Relaxed structures: P4/mbm V3B2(100) on P21/c LaTaO4(100)

5 cells of V3B2(100) on 2 of LaTaO4(100), with [010] along [010]; the film is strained by +3.9% and −2.4% in the plane and −0.1% along its normal. The learned potential PET-MAD placed the film on the substrate, for up to three pairs of terminations. DFT then relaxed up to 6 Å on each side of the interface, with the rest of the substrate held and the rest of the film rigid, and the same atoms of each slab alone.

The interface (40 B, 24 La, 96 O, 24 Ta and 60 V atoms), relaxed in r2SCAN+rVV10:
244
Lattice="5.5612 0 0 0 15.5979 0 0 0 46.08" pbc="T T F"
O 0.044 1.826 6.789
O 2.738 5.723 6.79
O 0.044 9.625 6.789
O 2.738 13.522 6.79
O 2.841 1.549 7.106
O 5.502 5.449 7.105
O 2.841 9.348 7.106
O 5.502 13.248 7.105
La 4.105 3.585 7.402
La 4.237 7.484 7.409
La 4.105 11.384 7.402
La 4.237 15.283 7.409
Ta 1.314 1.712 8.217
Ta 1.468 5.61 8.218
Ta 1.314 9.511 8.217
Ta 1.468 13.409 8.218
O 1.811 3.674 8.311
O 0.972 7.573 8.307
O 1.811 11.473 8.311
O 0.972 15.372 8.307
O 5.115 2.254 9.238
O 3.227 6.155 9.24
O 5.115 10.053 9.238
O 3.227 13.954 9.24
O 2.341 1.475 9.949
O 0.441 5.376 9.95
O 2.341 9.274 9.949
O 0.441 13.175 9.95
O 4.637 0.027 10.839
O 3.706 3.927 10.841
O 4.637 7.826 10.839
O 3.706 11.726 10.841
Ta 4.073 1.917 10.858
Ta 4.27 5.817 10.859
Ta 4.073 9.716 10.858
Ta 4.27 13.617 10.859
O 5.506 2.197 12.12
O 2.836 6.096 12.12
O 5.506 9.996 12.12
O 2.836 13.895 12.12
La 1.271 0.104 12.168
La 1.509 4.004 12.168
La 1.271 7.903 12.168
La 1.509 11.803 12.168
O 2.873 1.884 12.461
O 5.469 5.783 12.461
O 2.873 9.683 12.461
O 5.469 13.582 12.461
O 0.092 0.253 14.212
O 2.689 4.153 14.212
O 0.092 8.052 14.212
O 2.689 11.952 14.212
La 4.052 2.033 14.505
La 4.29 5.932 14.505
La 4.052 9.832 14.505
La 4.29 13.731 14.505
O 0.056 3.839 14.554
O 2.725 7.739 14.554
O 0.056 11.639 14.554
O 2.725 15.538 14.554
Ta 1.301 0.177 15.817
O 1.86 2.111 15.823
Ta 1.479 4.077 15.817
O 0.921 6.011 15.823
Ta 1.301 7.976 15.817
O 1.86 9.91 15.823
Ta 1.479 11.876 15.817
O 0.921 13.809 15.823
O 5.09 0.714 16.667
O 3.252 4.613 16.667
O 5.09 8.512 16.667
O 3.252 12.412 16.667
O 0.471 3.814 17.473
O 2.31 7.713 17.473
O 0.471 11.613 17.473
O 2.31 15.512 17.473
Ta 4.082 0.451 18.323
O 3.702 2.416 18.318
Ta 4.26 4.35 18.323
O 4.64 6.316 18.318
Ta 4.082 8.249 18.323
O 3.702 10.215 18.318
Ta 4.26 12.149 18.323
O 4.64 14.115 18.318
O 5.506 0.688 19.586
La 1.509 2.494 19.635
O 2.836 4.587 19.586
La 1.271 6.394 19.635
O 5.506 8.487 19.586
La 1.509 10.293 19.635
O 2.836 12.386 19.586
La 1.271 14.193 19.635
O 2.873 0.375 19.928
O 5.469 4.274 19.928
O 2.873 8.174 19.928
O 5.469 12.073 19.928
O 2.689 2.643 21.679
O 0.092 6.543 21.679
O 2.689 10.442 21.679
O 0.092 14.342 21.679
La 4.052 0.524 21.972
O 0.056 2.33 22.021
La 4.29 4.423 21.972
O 2.725 6.23 22.021
La 4.052 8.323 21.972
O 0.056 10.129 22.021
La 4.29 12.222 21.972
O 2.725 14.029 22.021
O 1.837 0.611 23.308
Ta 1.478 2.558 23.293
O 0.924 4.506 23.3
Ta 1.306 6.471 23.27
O 1.837 8.396 23.284
Ta 1.477 10.372 23.288
O 0.931 12.281 23.261
Ta 1.306 14.256 23.286
O 5.07 7.014 24.083
O 5.074 14.783 24.069
O 3.236 3.095 24.154
O 3.262 10.778 24.163
O 2.329 13.946 24.883
O 0.515 2.388 25.024
O 2.29 6.254 24.962
O 0.49 10.126 24.995
O 3.726 0.879 25.733
Ta 4.121 6.709 25.739
O 4.676 12.55 25.748
Ta 4.081 14.488 25.718
Ta 4.253 2.755 25.789
O 4.579 4.78 25.751
Ta 4.279 10.638 25.821
O 3.714 8.665 25.892
La 1.23 4.809 26.915
O 0.071 6.934 26.904
La 1.477 8.792 27.013
O 2.801 10.956 27.033
O 5.487 14.737 26.962
O 2.86 3.007 27.128
La 1.452 0.936 27.278
La 1.171 12.694 27.33
O 2.895 14.434 27.32
O 5.337 2.835 27.527
O 3.076 6.535 27.476
O 5.255 10.371 27.617
V 3.831 2.272 28.871
V 3.811 7.827 28.887
V 3.792 11.209 28.867
V 3.969 14.51 28.914
V 3.683 5.366 28.97
B 1.673 5.096 29.717
B 1.716 8.24 29.696
B 1.71 11.418 29.749
B 1.734 1.957 29.756
B 1.622 14.483 29.758
V 0.076 3.5 29.936
V 0.079 9.875 29.879
V 0.088 6.672 30.022
V 0.057 0.442 30.101
V 0.032 12.938 30.105
V 2.864 9.802 30.722
V 2.862 0.423 30.754
V 2.857 3.56 30.777
V 2.858 6.671 30.799
V 2.846 12.94 30.753
B 4.442 2.014 31.125
B 4.46 5.102 31.126
B 4.47 8.253 31.095
B 4.439 11.344 31.111
B 4.431 14.486 31.163
V 1.023 1.999 31.806
V 1.028 5.109 31.806
V 1.035 8.255 31.788
V 1.021 11.36 31.802
V 1.014 14.486 31.846
B 3.205 2.003 32.416
B 3.216 5.113 32.435
B 3.222 8.25 32.412
B 3.202 11.351 32.404
B 3.192 14.483 32.42
V 4.803 0.445 32.827
V 4.813 3.563 32.8
V 4.815 6.682 32.795
V 4.818 9.798 32.781
V 4.799 12.913 32.822
V 2.037 0.442 33.627
V 2.038 3.562 33.624
V 2.042 6.682 33.625
V 2.042 9.797 33.613
V 2.035 12.915 33.624
B 0.424 2.003 33.996
B 0.423 5.122 33.993
B 0.425 8.242 33.986
B 0.422 11.356 33.992
B 0.417 14.477 34.011
V 3.827 2 34.63
V 3.827 5.119 34.63
V 3.827 8.239 34.63
V 3.827 11.358 34.63
V 3.827 14.478 34.63
B 1.667 2.002 35.252
B 1.667 5.122 35.252
B 1.667 8.241 35.252
B 1.667 11.361 35.252
B 1.667 14.48 35.252
V 0.038 0.442 35.624
V 0.038 3.562 35.624
V 0.038 6.681 35.624
V 0.038 9.801 35.624
V 0.038 12.92 35.624
V 2.844 0.441 36.442
V 2.844 3.561 36.442
V 2.844 6.681 36.442
V 2.844 9.8 36.442
V 2.844 12.92 36.442
B 4.448 2.002 36.874
B 4.448 5.121 36.874
B 4.448 8.241 36.874
B 4.448 11.361 36.874
B 4.448 14.48 36.874
V 1.048 2 37.409
V 1.048 5.119 37.409
V 1.048 8.239 37.409
V 1.048 11.358 37.409
V 1.048 14.478 37.409
B 3.169 1.999 38.116
B 3.169 5.119 38.116
B 3.169 8.238 38.116
B 3.169 11.358 38.116
B 3.169 14.477 38.116
V 4.786 0.441 38.501
V 4.786 3.561 38.501
V 4.786 6.681 38.501
V 4.786 9.8 38.501
V 4.786 12.92 38.501
V 1.932 0.441 39.238
V 1.932 3.561 39.238
V 1.932 6.68 39.238
V 1.932 9.8 39.238
V 1.932 12.919 39.238
B 0.503 2.001 39.433
B 0.503 5.12 39.433
B 0.503 8.24 39.433
B 0.503 11.359 39.433
B 0.503 14.479 39.433

The strained slab of P4/mbm V3B2(100) alone (40 B and 60 V atoms), relaxed in r2SCAN+rVV10:
100
Lattice="5.5612 0 0 0 15.5979 0 0 0 24" pbc="T T F"
V 3.728 1.708 6.793
V 3.728 4.827 6.793
V 3.728 7.947 6.793
V 3.728 11.066 6.793
V 3.728 14.186 6.793
B 1.665 1.709 7.473
B 1.665 4.828 7.473
B 1.665 7.948 7.473
B 1.665 11.068 7.473
B 1.665 14.187 7.473
V 0.078 0.149 7.739
V 0.078 3.269 7.739
V 0.078 6.388 7.739
V 0.078 9.508 7.739
V 0.078 12.628 7.739
V 2.854 0.149 8.525
V 2.854 3.269 8.525
V 2.854 6.388 8.525
V 2.854 9.508 8.525
V 2.854 12.627 8.525
B 4.452 1.709 8.897
B 4.452 4.828 8.897
B 4.452 7.948 8.897
B 4.452 11.068 8.897
B 4.452 14.187 8.897
V 1.021 1.709 9.566
V 1.021 4.829 9.566
V 1.021 7.948 9.566
V 1.021 11.068 9.566
V 1.021 14.187 9.566
B 3.209 1.709 10.195
B 3.209 4.828 10.195
B 3.209 7.948 10.195
B 3.209 11.068 10.195
B 3.209 14.187 10.195
V 4.814 0.149 10.562
V 4.814 3.268 10.562
V 4.814 6.388 10.562
V 4.814 9.508 10.562
V 4.814 12.627 10.562
V 2.042 0.149 11.386
V 2.042 3.269 11.386
V 2.042 6.388 11.386
V 2.042 9.508 11.386
V 2.042 12.627 11.386
B 0.426 1.709 11.756
B 0.426 4.829 11.756
B 0.426 7.948 11.756
B 0.426 11.068 11.756
B 0.426 14.187 11.756
V 3.83 1.708 12.394
V 3.83 4.827 12.394
V 3.83 7.947 12.394
V 3.83 11.066 12.394
V 3.83 14.186 12.394
B 1.67 1.71 13.017
B 1.67 4.83 13.017
B 1.67 7.949 13.017
B 1.67 11.069 13.017
B 1.67 14.188 13.017
V 0.04 0.15 13.389
V 0.04 3.27 13.389
V 0.04 6.389 13.389
V 0.04 9.509 13.389
V 0.04 12.628 13.389
V 2.846 0.149 14.206
V 2.846 3.269 14.206
V 2.846 6.388 14.206
V 2.846 9.508 14.206
V 2.846 12.628 14.206
B 4.45 1.71 14.638
B 4.45 4.829 14.638
B 4.45 7.949 14.638
B 4.45 11.069 14.638
B 4.45 14.188 14.638
V 1.051 1.708 15.173
V 1.051 4.827 15.173
V 1.051 7.947 15.173
V 1.051 11.066 15.173
V 1.051 14.186 15.173
B 3.172 1.707 15.881
B 3.172 4.827 15.881
B 3.172 7.946 15.881
B 3.172 11.066 15.881
B 3.172 14.185 15.881
V 4.789 0.149 16.265
V 4.789 3.269 16.265
V 4.789 6.389 16.265
V 4.789 9.508 16.265
V 4.789 12.628 16.265
V 1.935 0.149 17.002
V 1.935 3.268 17.002
V 1.935 6.388 17.002
V 1.935 9.508 17.002
V 1.935 12.627 17.002
B 0.506 1.709 17.197
B 0.506 4.828 17.197
B 0.506 7.948 17.197
B 0.506 11.067 17.197
B 0.506 14.187 17.197

The interface (40 B, 24 La, 96 O, 24 Ta and 60 V atoms), relaxed in r2SCAN+rVV10:
244
Lattice="5.5612 0 0 0 15.5979 0 0 0 46.08" pbc="T T F"
O 0.044 1.826 6.879
O 2.738 5.723 6.879
O 0.044 9.625 6.879
O 2.738 13.522 6.879
O 2.841 1.549 7.195
O 5.502 5.449 7.195
O 2.841 9.348 7.195
O 5.502 13.248 7.195
La 4.105 3.585 7.491
La 4.237 7.484 7.499
La 4.105 11.384 7.491
La 4.237 15.283 7.499
Ta 1.314 1.712 8.306
Ta 1.468 5.61 8.307
Ta 1.314 9.511 8.306
Ta 1.468 13.409 8.307
O 1.811 3.674 8.4
O 0.972 7.573 8.397
O 1.811 11.473 8.4
O 0.972 15.372 8.397
O 5.115 2.254 9.328
O 3.227 6.155 9.329
O 5.115 10.053 9.328
O 3.227 13.954 9.329
O 2.341 1.475 10.038
O 0.441 5.376 10.039
O 2.341 9.274 10.038
O 0.441 13.175 10.039
O 4.637 0.027 10.929
Ta 4.073 1.917 10.948
O 3.706 3.927 10.931
Ta 4.27 5.817 10.949
O 4.637 7.826 10.929
Ta 4.073 9.716 10.948
O 3.706 11.726 10.931
Ta 4.27 13.617 10.949
O 5.506 2.197 12.209
O 2.836 6.096 12.209
O 5.506 9.996 12.209
O 2.836 13.895 12.209
La 1.271 0.104 12.258
La 1.509 4.004 12.258
La 1.271 7.903 12.258
La 1.509 11.803 12.258
O 2.873 1.884 12.551
O 5.469 5.783 12.551
O 2.873 9.683 12.551
O 5.469 13.582 12.551
O 0.092 0.253 14.302
O 2.689 4.153 14.302
O 0.092 8.052 14.302
O 2.689 11.952 14.302
La 4.052 2.033 14.595
O 0.056 3.839 14.644
La 4.29 5.932 14.595
O 2.725 7.739 14.644
La 4.052 9.832 14.595
O 0.056 11.639 14.644
La 4.29 13.731 14.595
O 2.725 15.538 14.644
Ta 1.301 0.177 15.907
O 1.86 2.111 15.912
Ta 1.479 4.077 15.907
O 0.921 6.011 15.912
Ta 1.301 7.976 15.907
O 1.86 9.91 15.912
Ta 1.479 11.876 15.907
O 0.921 13.809 15.912
O 5.09 0.714 16.756
O 3.252 4.613 16.756
O 5.09 8.512 16.756
O 3.252 12.412 16.756
O 0.471 3.814 17.563
O 2.31 7.713 17.563
O 0.471 11.613 17.563
O 2.31 15.512 17.563
Ta 4.082 0.451 18.413
O 3.702 2.416 18.407
Ta 4.26 4.35 18.413
O 4.64 6.316 18.407
Ta 4.082 8.249 18.413
O 3.702 10.215 18.407
Ta 4.26 12.149 18.413
O 4.64 14.115 18.407
O 5.506 0.688 19.676
La 1.509 2.494 19.724
O 2.836 4.587 19.676
La 1.271 6.394 19.724
O 5.506 8.487 19.676
La 1.509 10.293 19.724
O 2.836 12.386 19.676
La 1.271 14.193 19.724
O 2.873 0.375 20.017
O 5.469 4.274 20.017
O 2.873 8.174 20.017
O 5.469 12.073 20.017
O 2.689 2.643 21.768
O 0.092 6.543 21.768
O 2.689 10.442 21.768
O 0.092 14.342 21.768
La 4.052 0.524 22.061
O 0.056 2.33 22.11
La 4.29 4.423 22.061
O 2.725 6.23 22.11
La 4.052 8.323 22.061
O 0.056 10.129 22.11
La 4.29 12.222 22.061
O 2.725 14.029 22.11
O 1.823 0.614 23.442
Ta 1.486 2.572 23.355
O 0.936 4.488 23.37
Ta 1.314 6.459 23.384
O 1.82 8.399 23.361
Ta 1.471 10.336 23.388
O 0.936 12.272 23.388
Ta 1.323 14.221 23.379
O 3.299 2.998 24.227
O 3.314 10.71 24.191
O 5.196 14.716 24.323
O 5.194 6.955 24.373
O 2.463 6.206 24.896
O 2.445 13.933 24.911
O 0.556 2.476 25.129
O 0.491 10.126 25.117
O 3.954 0.811 25.83
Ta 4.249 2.735 25.868
Ta 4.21 10.508 25.884
O 4.617 12.489 25.925
Ta 4.114 14.397 25.921
O 4.581 4.697 25.959
Ta 4.082 6.639 25.972
O 3.675 8.602 26.071
La 1.403 0.826 26.826
O 2.682 10.937 26.91
O 2.737 2.831 27.038
La 1.188 4.683 27.075
La 1.169 12.567 27.172
O 2.69 14.539 27.243
O 2.743 6.292 27.323
La 1.405 8.706 27.292
O 5.284 14.614 27.536
O 5.221 6.923 27.624
O 5.048 10.311 27.835
O 5.31 2.535 27.893
V 3.53 2.584 28.944
V 3.716 5.737 29.012
V 3.953 8.806 29.045
V 3.766 11.71 28.988
V 3.6 14.909 28.972
B 2.182 0.939 29.389
B 2.193 4.165 29.47
B 2.291 7.315 29.502
B 2.295 10.217 29.46
B 2.227 13.341 29.486
V 0.008 1.091 29.735
V 5.555 3.958 29.788
V 0.095 7.131 29.785
V 0.093 10.341 29.84
V 0.023 13.536 29.778
B 3.475 0.956 30.518
B 3.48 4.117 30.571
B 3.541 7.226 30.624
B 3.519 10.296 30.644
B 3.504 13.38 30.575
V 1.817 5.659 30.942
V 1.829 11.849 30.935
V 1.815 15.001 30.936
V 1.818 2.517 30.953
V 1.863 8.763 30.968
V 4.615 2.529 31.715
V 4.637 5.641 31.74
V 4.645 11.871 31.742
V 4.622 14.992 31.704
V 4.665 8.756 31.766
B 0.632 0.953 32.068
B 0.645 4.092 32.088
B 0.664 7.206 32.1
B 0.67 10.31 32.108
B 0.652 13.428 32.083
V 2.817 0.954 32.736
V 2.82 4.088 32.755
V 2.84 7.198 32.773
V 2.844 10.317 32.778
V 2.826 13.428 32.751
B 4.981 0.956 33.349
B 4.984 4.079 33.361
B 4.997 7.196 33.374
B 4.999 10.319 33.377
B 4.987 13.44 33.358
V 1.035 2.518 33.724
V 1.038 5.637 33.739
V 1.04 11.881 33.738
V 1.036 14.994 33.724
V 1.045 8.758 33.751
V 3.818 2.518 34.582
V 3.818 5.638 34.582
V 3.818 8.758 34.582
V 3.818 11.877 34.582
V 3.818 14.997 34.582
B 2.211 0.959 34.95
B 2.211 4.079 34.95
B 2.211 7.199 34.95
B 2.211 10.318 34.95
B 2.211 13.438 34.95
V 0.048 0.958 35.557
V 0.048 4.077 35.557
V 0.048 7.197 35.557
V 0.048 10.317 35.557
V 0.048 13.436 35.557
B 3.445 0.96 36.24
B 3.445 4.079 36.24
B 3.445 7.199 36.24
B 3.445 10.319 36.24
B 3.445 13.438 36.24
V 1.852 2.519 36.581
V 1.852 5.638 36.581
V 1.852 8.758 36.581
V 1.852 11.878 36.581
V 1.852 14.997 36.581
V 4.619 2.52 37.387
V 4.619 5.639 37.387
V 4.619 8.759 37.387
V 4.619 11.879 37.387
V 4.619 14.998 37.387
B 0.736 0.959 37.734
B 0.736 4.079 37.734
B 0.736 7.198 37.734
B 0.736 10.318 37.734
B 0.736 13.437 37.734
V 2.863 0.954 38.537
V 2.863 4.074 38.537
V 2.863 7.194 38.537
V 2.863 10.313 38.537
V 2.863 13.433 38.537
B 5.057 0.958 38.917
B 5.057 4.078 38.917
B 5.057 7.198 38.917
B 5.057 10.317 38.917
B 5.057 13.437 38.917
V 0.904 2.517 39.256
V 0.904 5.637 39.256
V 0.904 8.756 39.256
V 0.904 11.876 39.256
V 0.904 14.995 39.256

The strained slab of P4/mbm V3B2(100) alone (40 B and 60 V atoms), relaxed in r2SCAN+rVV10:
100
Lattice="5.5612 0 0 0 15.5979 0 0 0 24" pbc="T T F"
V 3.721 2.509 6.898
V 3.721 5.628 6.898
V 3.721 8.748 6.898
V 3.721 11.867 6.898
V 3.721 14.987 6.898
B 2.318 0.949 7.239
B 2.318 4.068 7.239
B 2.318 7.188 7.239
B 2.318 10.308 7.239
B 2.318 13.427 7.239
V 0.094 0.949 7.625
V 0.094 4.068 7.625
V 0.094 7.188 7.625
V 0.094 10.307 7.625
V 0.094 13.427 7.625
B 3.544 0.949 8.441
B 3.544 4.069 8.441
B 3.544 7.188 8.441
B 3.544 10.308 8.441
B 3.544 13.427 8.441
V 1.837 2.509 8.762
V 1.837 5.628 8.762
V 1.836 8.748 8.762
V 1.836 11.867 8.762
V 1.836 14.987 8.762
V 4.65 2.509 9.58
V 4.65 5.628 9.58
V 4.65 8.748 9.58
V 4.65 11.867 9.58
V 4.65 14.987 9.58
B 0.666 0.949 9.922
B 0.666 4.069 9.922
B 0.666 7.188 9.922
B 0.666 10.308 9.922
B 0.666 13.427 9.922
V 2.839 0.949 10.589
V 2.839 4.069 10.589
V 2.839 7.188 10.589
V 2.839 10.308 10.589
V 2.839 13.427 10.589
B 5.003 0.949 11.202
B 5.003 4.069 11.202
B 5.003 7.188 11.202
B 5.003 10.308 11.202
B 5.003 13.427 11.202
V 1.056 2.509 11.574
V 1.056 5.628 11.574
V 1.056 8.748 11.574
V 1.056 11.867 11.574
V 1.056 14.987 11.574
V 3.832 2.509 12.42
V 3.832 5.628 12.42
V 3.832 8.748 12.42
V 3.832 11.867 12.42
V 3.832 14.987 12.42
B 2.225 0.95 12.788
B 2.225 4.069 12.788
B 2.225 7.189 12.788
B 2.225 10.308 12.788
B 2.225 13.428 12.788
V 0.062 0.948 13.395
V 0.062 4.068 13.395
V 0.062 7.187 13.395
V 0.062 10.307 13.395
V 0.062 13.426 13.395
B 3.459 0.95 14.078
B 3.459 4.07 14.078
B 3.459 7.189 14.078
B 3.459 10.309 14.078
B 3.459 13.428 14.078
V 1.866 2.509 14.419
V 1.866 5.629 14.419
V 1.866 8.748 14.419
V 1.866 11.868 14.419
V 1.866 14.987 14.419
V 4.633 2.51 15.225
V 4.633 5.63 15.225
V 4.633 8.749 15.225
V 4.633 11.869 15.225
V 4.633 14.988 15.225
B 0.75 0.949 15.572
B 0.75 4.069 15.572
B 0.75 7.189 15.572
B 0.75 10.308 15.572
B 0.75 13.428 15.572
V 2.877 0.945 16.375
V 2.877 4.064 16.375
V 2.877 7.184 16.375
V 2.877 10.303 16.375
V 2.877 13.423 16.375
B 5.071 0.949 16.756
B 5.071 4.068 16.756
B 5.071 7.188 16.756
B 5.071 10.307 16.756
B 5.071 13.427 16.756
V 0.918 2.507 17.094
V 0.918 5.627 17.094
V 0.918 8.746 17.094
V 0.918 11.866 17.094
V 0.918 14.986 17.094

The interface (40 B, 24 La, 96 O, 24 Ta and 60 V atoms), relaxed in r2SCAN+rVV10:
244
Lattice="5.5612 0 0 0 15.5979 0 0 0 46.08" pbc="T T F"
O 0.044 1.826 6.698
O 2.738 5.723 6.698
O 0.044 9.625 6.698
O 2.738 13.522 6.698
O 2.841 1.549 7.014
O 5.502 5.449 7.014
O 2.841 9.348 7.014
O 5.502 13.248 7.014
La 4.105 3.585 7.31
La 4.237 7.484 7.317
La 4.105 11.384 7.31
La 4.237 15.283 7.317
Ta 1.314 1.712 8.125
Ta 1.468 5.61 8.126
Ta 1.314 9.511 8.125
Ta 1.468 13.409 8.126
O 1.811 3.674 8.219
O 0.972 7.573 8.216
O 1.811 11.473 8.219
O 0.972 15.372 8.216
O 5.115 2.254 9.146
O 3.227 6.155 9.148
O 5.115 10.053 9.146
O 3.227 13.954 9.148
O 2.341 1.475 9.857
O 0.441 5.376 9.858
O 2.341 9.274 9.857
O 0.441 13.175 9.858
O 4.637 0.027 10.748
O 3.706 3.927 10.749
O 4.637 7.826 10.748
O 3.706 11.726 10.749
Ta 4.073 1.917 10.767
Ta 4.27 5.817 10.768
Ta 4.073 9.716 10.767
Ta 4.27 13.617 10.768
O 5.506 2.197 12.028
O 2.836 6.096 12.028
O 5.506 9.996 12.028
O 2.836 13.895 12.028
La 1.271 0.104 12.077
La 1.509 4.004 12.077
La 1.271 7.903 12.077
La 1.509 11.803 12.077
O 2.873 1.884 12.37
O 5.469 5.783 12.37
O 2.873 9.683 12.37
O 5.469 13.582 12.37
O 0.092 0.253 14.121
O 2.689 4.153 14.121
O 0.092 8.052 14.121
O 2.689 11.952 14.121
La 4.052 2.033 14.414
La 4.29 5.932 14.414
La 4.052 9.832 14.414
La 4.29 13.731 14.414
O 0.056 3.839 14.462
O 2.725 7.739 14.462
O 0.056 11.639 14.462
O 2.725 15.538 14.462
Ta 1.301 0.177 15.726
O 1.86 2.111 15.731
Ta 1.479 4.077 15.726
O 0.921 6.011 15.731
Ta 1.301 7.976 15.726
O 1.86 9.91 15.731
Ta 1.479 11.876 15.726
O 0.921 13.809 15.731
O 5.09 0.714 16.575
O 3.252 4.613 16.575
O 5.09 8.512 16.575
O 3.252 12.412 16.575
O 0.471 3.814 17.382
O 2.31 7.713 17.382
O 0.471 11.613 17.382
O 2.31 15.512 17.382
Ta 4.082 0.451 18.231
O 3.702 2.416 18.226
Ta 4.26 4.35 18.231
O 4.64 6.316 18.226
Ta 4.082 8.249 18.231
O 3.702 10.215 18.226
Ta 4.26 12.149 18.231
O 4.64 14.115 18.226
O 5.506 0.688 19.494
La 1.509 2.494 19.543
O 2.836 4.587 19.494
La 1.271 6.394 19.543
O 5.506 8.487 19.494
La 1.509 10.293 19.543
O 2.836 12.386 19.494
La 1.271 14.193 19.543
O 2.873 0.375 19.836
O 5.469 4.274 19.836
O 2.873 8.174 19.836
O 5.469 12.073 19.836
O 2.689 2.643 21.587
O 0.092 6.543 21.587
O 2.689 10.442 21.587
O 0.092 14.342 21.587
La 4.052 0.524 21.88
O 0.056 2.33 21.929
La 4.29 4.423 21.88
O 2.725 6.23 21.929
La 4.052 8.323 21.88
O 0.056 10.129 21.929
La 4.29 12.222 21.88
O 2.725 14.029 21.929
O 1.808 0.603 23.232
Ta 1.477 2.568 23.202
O 0.93 4.487 23.217
Ta 1.304 6.473 23.192
O 1.815 8.405 23.216
Ta 1.476 10.365 23.195
O 0.936 12.279 23.187
Ta 1.305 14.262 23.185
O 5.023 6.942 23.904
O 4.997 14.692 23.879
O 3.256 3.047 24.101
O 3.256 10.8 24.107
O 2.384 6.19 24.799
O 2.396 13.931 24.76
O 0.571 2.384 24.981
O 0.55 10.21 24.962
Ta 4.169 14.487 25.628
O 3.812 0.849 25.655
Ta 4.289 2.784 25.719
O 4.615 4.755 25.684
Ta 4.189 6.704 25.66
O 3.734 8.65 25.708
Ta 4.299 10.57 25.716
O 4.656 12.505 25.71
O 0.313 6.971 26.431
O 0.295 14.716 26.407
La 1.377 4.862 26.736
La 1.341 12.635 26.795
La 1.605 0.895 27.005
O 2.959 2.952 27.091
La 1.711 8.673 27.101
O 2.968 10.877 27.127
O 3.031 14.392 27.282
O 3.224 6.51 27.439
O 5.508 2.947 27.464
O 5.439 10.193 27.465
B 5.431 3.479 28.795
B 5.328 9.718 28.819
B 5.31 0.384 29.044
B 5.518 6.544 29.025
B 5.296 12.839 29.008
V 3.774 5.231 29.11
V 3.775 11.288 29.118
V 3.818 14.413 29.085
V 3.838 1.958 29.187
V 3.875 7.893 29.257
V 1.033 5.042 30.003
V 1.017 8.114 30.033
V 1.019 11.319 30.021
V 0.969 14.398 29.991
V 1.034 1.869 30.069
B 2.655 0.354 30.281
B 2.64 3.503 30.326
B 2.63 9.675 30.275
B 2.652 12.845 30.286
B 2.631 6.558 30.423
V 4.791 3.454 30.908
V 4.776 9.727 30.908
V 4.773 6.586 31.04
V 4.763 12.832 31.034
V 4.763 0.348 31.055
B 1.397 0.339 31.584
B 1.388 3.479 31.584
B 1.392 6.577 31.635
B 1.382 9.707 31.562
B 1.39 12.836 31.568
V 3.005 1.913 31.987
V 3.009 5.015 31.999
V 3.003 8.154 31.995
V 2.996 11.264 31.962
V 2.994 14.385 31.972
V 0.238 1.91 32.814
V 0.23 5.022 32.812
V 0.231 8.151 32.811
V 0.232 11.267 32.804
V 0.232 14.384 32.818
B 4.167 0.348 33.206
B 4.185 3.468 33.165
B 4.17 6.586 33.207
B 4.181 9.708 33.163
B 4.167 12.823 33.196
V 2.003 0.351 33.807
V 2.009 3.466 33.807
V 2.006 6.586 33.82
V 2.006 9.709 33.8
V 2.002 12.822 33.803
B 5.413 0.348 34.447
B 5.413 3.468 34.447
B 5.413 6.587 34.447
B 5.413 9.707 34.447
B 5.413 12.827 34.447
V 3.794 1.907 34.812
V 3.794 5.027 34.812
V 3.794 8.146 34.812
V 3.794 11.266 34.812
V 3.794 14.386 34.812
V 1.015 1.907 35.637
V 1.015 5.027 35.637
V 1.015 8.146 35.637
V 1.015 11.266 35.637
V 1.015 14.385 35.637
B 2.619 0.348 36.018
B 2.619 3.467 36.018
B 2.619 6.587 36.018
B 2.619 9.707 36.018
B 2.619 12.826 36.018
V 4.795 0.345 36.634
V 4.795 3.465 36.634
V 4.795 6.584 36.634
V 4.795 9.704 36.634
V 4.795 12.823 36.634
B 1.358 0.347 37.316
B 1.358 3.466 37.316
B 1.358 6.586 37.316
B 1.358 9.706 37.316
B 1.358 12.825 37.316
V 2.95 1.906 37.684
V 2.95 5.025 37.684
V 2.95 8.145 37.684
V 2.95 11.264 37.684
V 2.95 14.384 37.684
V 0.178 1.905 38.43
V 0.178 5.025 38.43
V 0.178 8.144 38.43
V 0.178 11.264 38.43
V 0.178 14.383 38.43
B 4.169 0.346 38.727
B 4.169 3.466 38.727
B 4.169 6.585 38.727
B 4.169 9.705 38.727
B 4.169 12.824 38.727
V 2.156 0.342 39.401
V 2.156 3.461 39.401
V 2.156 6.581 39.401
V 2.156 9.7 39.401
V 2.156 12.82 39.401
